Relaxed structures: Fd-3m Ti2C(100) on I-42d AgInS2(101)

2 cells of Ti2C(100) on 2 of AgInS2(101), with [011] along [010]; the film is strained by +4.1% and −3.5% in the plane and −0.5% along its normal. The learned potential PET-MAD placed the film on the substrate, for up to three pairs of terminations. DFT then relaxed up to 6 Å on each side of the interface, with the rest of the substrate held and the rest of the film rigid, and the same atoms of each slab alone.

The interface (20 Ag, 24 C, 20 In, 40 S and 48 Ti atoms), relaxed in r2SCAN+rVV10:
152
Lattice="5.8769 0 0 0 12.673 0 0 0 50.4" pbc="T T F"
S 1.343 4.84 6.831
S 4.282 11.176 6.831
S 4.412 2.443 7.736
S 1.473 8.779 7.736
In 3.315 0.31 8.034
In 0.377 6.646 8.034
In 2.949 4.234 8.549
In 0.01 10.57 8.549
S 4.25 6.24 9.344
S 1.311 12.576 9.344
Ag 5.675 1.953 9.853
Ag 2.737 8.29 9.853
S 1.563 3.679 10.565
S 4.501 10.016 10.565
Ag 0.02 5.591 11.184
Ag 2.958 11.927 11.184
S 4.408 1.238 11.936
S 1.469 7.574 11.936
In 2.938 3.134 12.533
In 0 9.471 12.533
S 4.348 5.059 13.184
S 1.409 11.396 13.184
In 0 0.647 13.835
In 2.938 6.984 13.835
S 1.469 2.544 14.433
S 4.408 8.881 14.433
Ag 0 4.497 15.137
Ag 2.938 10.833 15.137
S 4.468 0.085 15.788
S 1.529 6.422 15.788
Ag 2.938 2.01 16.439
Ag 0 8.347 16.439
S 4.408 3.963 17.143
S 1.469 10.299 17.143
In 2.938 5.86 17.74
In 0 12.196 17.74
S 1.409 1.448 18.391
S 4.348 7.785 18.391
In 0 3.373 19.042
In 2.938 9.709 19.042
S 1.469 5.27 19.639
S 4.408 11.606 19.639
Ag 2.938 0.886 20.343
Ag 0 7.222 20.343
S 4.468 2.811 20.994
S 1.529 9.147 20.994
Ag 2.938 4.735 21.645
Ag 0 11.072 21.645
S 1.469 0.352 22.349
S 4.408 6.688 22.349
In 0 2.248 22.947
In 2.938 8.585 22.947
S 1.409 4.173 23.598
S 4.348 10.51 23.598
In 0 6.098 24.249
In 2.938 12.435 24.249
S 4.408 1.658 24.846
S 1.469 7.995 24.846
Ag 2.938 3.611 25.55
Ag 0 9.948 25.55
S 4.468 5.536 26.201
S 1.529 11.872 26.201
Ag 5.639 0.924 26.931
Ag 2.711 7.333 27.019
S 1.309 2.932 27.229
S 4.438 9.203 27.508
In 0.122 4.948 28.033
In 2.901 11.001 28.081
S 4.197 0.307 28.863
S 1.359 6.777 29.09
In 2.398 2.029 29.24
S 4.253 4.029 29.561
In 5.428 8.426 29.767
S 1.329 10.493 30.058
Ag 0.146 0.09 30.622
Ag 0.271 2.923 30.817
Ag 3.264 9.255 31.222
Ag 3.082 3.237 31.59
S 3.161 12.591 32.346
S 3.112 6.21 32.395
Ti 1.489 10.97 32.649
Ti 1.538 1.509 33.026
Ti 4.732 7.828 33.017
C 0.216 9.433 32.98
C 0.181 12.534 32.955
Ti 4.705 1.495 33.089
C 0.178 3.135 33.062
C 0.202 6.245 33.08
Ti 1.552 7.824 33.074
Ti 4.676 10.957 33.102
Ti 4.725 4.713 33.225
Ti 1.542 4.711 33.316
C 4.612 1.449 35.135
C 1.662 1.458 35.103
Ti 3.138 6.41 35.13
C 1.659 7.888 35.132
C 4.601 7.895 35.121
Ti 0.192 9.362 35.093
Ti 3.126 9.354 35.149
Ti 0.204 12.641 35.1
Ti 3.122 12.66 35.105
Ti 0.2 2.932 35.154
Ti 3.142 2.944 35.157
Ti 0.184 6.414 35.193
Ti 1.733 1.472 37.21
Ti 4.538 1.469 37.22
C 3.135 3.065 37.227
Ti 1.741 4.672 37.223
Ti 4.531 4.67 37.228
C 3.137 6.267 37.223
Ti 1.732 7.855 37.229
Ti 4.535 7.862 37.225
C 3.129 9.437 37.227
Ti 4.54 11.01 37.24
C 3.129 12.572 37.217
Ti 1.721 11.008 37.259
Ti 3.134 3.194 39.308
Ti 3.134 6.141 39.308
Ti 3.134 9.53 39.308
Ti 3.134 12.477 39.308
Ti 0.196 3.196 39.38
C 1.667 4.667 39.354
C 4.601 4.667 39.355
Ti 0.194 6.141 39.379
Ti 0.196 9.533 39.38
C 1.667 11.003 39.354
C 4.601 11.003 39.355
Ti 0.194 12.477 39.379
Ti 1.62 1.498 41.421
Ti 4.647 1.497 41.419
C 0.195 3.07 41.45
Ti 1.62 7.834 41.421
Ti 4.647 7.834 41.419
C 0.195 9.406 41.45
Ti 1.599 4.669 41.464
Ti 4.665 4.667 41.464
C 0.195 6.264 41.451
Ti 1.599 11.005 41.464
Ti 4.665 11.003 41.464
C 0.195 12.6 41.451
Ti 3.136 0.053 43.402
Ti 3.134 2.941 43.397
Ti 3.136 6.39 43.402
Ti 3.134 9.277 43.397
Ti 0.195 0.047 43.497
Ti 0.194 2.948 43.494
Ti 0.195 6.383 43.497
Ti 0.194 9.284 43.494
C 1.668 1.497 43.649
C 1.668 7.833 43.649
C 4.599 1.498 43.65
C 4.599 7.835 43.65

The strained slab of Fd-3m Ti2C(100) alone (24 C and 48 Ti atoms), relaxed in r2SCAN+rVV10:
72
Lattice="5.8769 0 0 0 12.673 0 0 0 24" pbc="T T F"
C 0.194 3.107 6.58
C 0.194 6.234 6.58
C 0.194 9.443 6.58
C 0.194 12.57 6.58
Ti 1.581 1.502 6.739
Ti 4.684 1.502 6.739
Ti 1.581 7.838 6.739
Ti 4.684 7.838 6.739
Ti 1.566 4.67 6.813
Ti 4.699 4.67 6.814
Ti 1.566 11.007 6.813
Ti 4.699 11.007 6.814
Ti 0.194 0.005 8.751
Ti 3.133 0.035 8.822
C 1.653 1.502 8.803
C 4.613 1.502 8.803
Ti 0.194 2.999 8.751
Ti 3.133 2.969 8.822
Ti 0.194 6.342 8.751
Ti 3.133 6.372 8.822
C 1.653 7.838 8.803
C 4.613 7.838 8.803
Ti 0.194 9.335 8.75
Ti 3.133 9.305 8.822
Ti 1.726 1.502 10.895
Ti 4.539 1.502 10.895
C 3.133 3.085 10.916
Ti 1.732 4.67 10.94
Ti 4.534 4.67 10.939
C 3.133 6.255 10.916
Ti 1.726 7.838 10.895
Ti 4.539 7.838 10.895
C 3.133 9.422 10.916
Ti 1.732 11.007 10.94
Ti 4.534 11.007 10.939
C 3.133 12.592 10.916
Ti 3.133 3.197 13.003
Ti 3.133 6.144 13.004
Ti 3.133 9.533 13.003
Ti 3.133 12.48 13.004
Ti 0.195 3.199 13.076
C 1.666 4.67 13.05
C 4.6 4.669 13.05
Ti 0.194 6.144 13.075
Ti 0.195 9.536 13.076
C 1.666 11.006 13.05
C 4.6 11.006 13.05
Ti 0.194 12.48 13.075
Ti 1.619 1.501 15.116
Ti 4.646 1.5 15.115
C 0.195 3.072 15.146
C 0.194 6.267 15.147
Ti 1.619 7.837 15.116
Ti 4.646 7.837 15.115
C 0.195 9.409 15.146
C 0.194 12.603 15.147
Ti 1.599 4.672 15.16
Ti 4.664 4.67 15.16
Ti 1.599 11.008 15.16
Ti 4.664 11.006 15.16
Ti 3.135 0.056 17.098
Ti 3.133 2.944 17.093
Ti 3.135 6.393 17.098
Ti 3.133 9.28 17.093
Ti 0.194 0.05 17.193
Ti 0.193 2.951 17.19
Ti 0.194 6.386 17.193
Ti 0.193 9.287 17.19
C 1.667 1.5 17.345
C 4.598 1.501 17.346
C 1.667 7.836 17.345
C 4.598 7.838 17.346

The interface (20 Ag, 24 C, 20 In, 40 S and 48 Ti atoms), relaxed in r2SCAN+rVV10:
152
Lattice="5.8769 0 0 0 12.673 0 0 0 50.4" pbc="T T F"
S 1.857 1.02 6.745
S 4.795 7.356 6.745
Ag 3.044 5.902 7.36
Ag 0.106 12.238 7.36
Ag 0.291 2.361 8.098
Ag 3.229 8.698 8.098
S 1.327 4.72 8.477
S 4.266 11.057 8.477
In 2.853 0.431 8.884
In 5.792 6.768 8.884
S 4.291 2.314 9.687
S 1.353 8.65 9.687
In 2.939 4.29 10.333
In 0.001 10.626 10.333
S 4.428 6.169 10.897
S 1.49 12.505 10.897
Ag 0 1.772 11.614
Ag 2.938 8.108 11.614
S 1.529 3.696 12.264
S 4.468 10.033 12.264
Ag 0 5.621 12.915
Ag 2.938 11.958 12.915
S 4.408 1.238 13.619
S 1.469 7.574 13.619
In 2.938 3.134 14.217
In 0 9.471 14.217
S 4.348 5.059 14.868
S 1.409 11.396 14.868
In 0 0.647 15.519
In 2.938 6.984 15.519
S 1.469 2.544 16.116
S 4.408 8.881 16.116
Ag 0 4.497 16.82
Ag 2.938 10.833 16.82
S 4.468 0.085 17.471
S 1.529 6.422 17.471
Ag 2.938 2.01 18.122
Ag 0 8.347 18.122
S 4.408 3.963 18.826
S 1.469 10.299 18.826
In 2.938 5.86 19.424
In 0 12.196 19.424
S 1.409 1.448 20.075
S 4.348 7.785 20.075
In 0 3.373 20.725
In 2.938 9.709 20.725
S 1.469 5.27 21.323
S 4.408 11.606 21.323
Ag 2.938 0.886 22.027
Ag 0 7.222 22.027
S 4.468 2.811 22.678
S 1.529 9.147 22.678
Ag 2.938 4.735 23.329
Ag 0 11.072 23.329
S 1.469 0.352 24.033
S 4.408 6.688 24.033
In 0 2.248 24.631
In 2.938 8.585 24.631
S 1.409 4.173 25.281
S 4.348 10.51 25.281
In 0 6.098 25.932
In 2.938 12.435 25.932
S 4.411 1.662 26.547
S 1.493 7.968 26.54
Ag 0.077 9.983 27.123
Ag 2.824 3.529 27.3
S 4.353 5.537 27.777
S 1.595 11.812 27.902
Ag 3.108 7.616 28.537
Ag 5.827 0.876 28.568
S 4.475 9.565 29.175
S 1.305 2.975 29.266
In 5.624 4.84 29.785
In 2.575 11.001 30.123
S 1.404 6.804 30.235
S 4.042 0.56 30.334
In 3.419 2.975 30.547
In 0.254 8.981 30.876
S 0.109 11.878 32.519
S 0.076 5.528 32.661
Ti 4.325 0.76 32.793
Ti 1.727 7.105 32.773
C 2.992 2.346 32.928
C 3.058 8.658 32.933
Ti 1.691 10.262 33.014
Ti 1.665 3.93 33.144
Ti 4.377 3.946 33.099
C 3.03 5.545 33.079
Ti 4.386 10.259 33.087
C 3.032 11.886 33.078
Ti 1.656 0.787 33.194
Ti 4.387 7.134 33.194
Ti 3.047 2.424 35.127
Ti 2.999 8.758 35.107
C 1.552 10.238 35.147
Ti 0.089 2.438 35.204
C 1.576 3.913 35.196
C 4.492 3.911 35.179
Ti 0.1 5.383 35.209
Ti 3.031 5.408 35.195
Ti 0.083 8.76 35.224
C 4.477 10.238 35.163
Ti 0.079 11.705 35.175
Ti 3.008 11.721 35.171
Ti 1.485 0.737 37.294
Ti 4.562 0.742 37.309
C 0.086 2.327 37.288
Ti 1.494 3.905 37.282
Ti 4.558 3.909 37.276
C 0.09 5.492 37.3
Ti 1.485 7.082 37.315
Ti 4.557 7.078 37.298
C 0.083 8.67 37.288
Ti 1.489 10.25 37.267
Ti 4.549 10.243 37.265
C 0.077 11.826 37.281
C 1.551 0.744 39.42
C 4.494 0.744 39.42
Ti 0.084 2.218 39.374
Ti 3.021 2.218 39.444
Ti 0.084 5.607 39.373
Ti 3.023 5.61 39.445
C 1.551 7.08 39.42
C 4.494 7.08 39.42
Ti 0.084 8.554 39.374
Ti 3.021 8.555 39.444
Ti 0.084 11.944 39.373
Ti 3.023 11.947 39.445
Ti 1.615 0.744 41.529
Ti 4.426 0.746 41.529
C 3.022 2.341 41.516
Ti 1.597 3.911 41.484
Ti 4.447 3.911 41.486
C 3.022 5.483 41.515
Ti 1.615 7.08 41.529
Ti 4.426 7.082 41.529
C 3.022 8.677 41.516
Ti 1.597 10.247 41.484
Ti 4.447 10.248 41.486
C 3.022 11.82 41.515
Ti 0.086 2.467 43.467
Ti 0.084 5.354 43.462
Ti 0.086 8.803 43.467
Ti 0.084 11.691 43.462
Ti 3.022 2.46 43.562
Ti 3.021 5.361 43.559
Ti 3.022 8.797 43.562
Ti 3.021 11.698 43.559
C 1.549 3.912 43.716
C 4.495 3.91 43.715
C 1.549 10.248 43.716
C 4.495 10.247 43.715
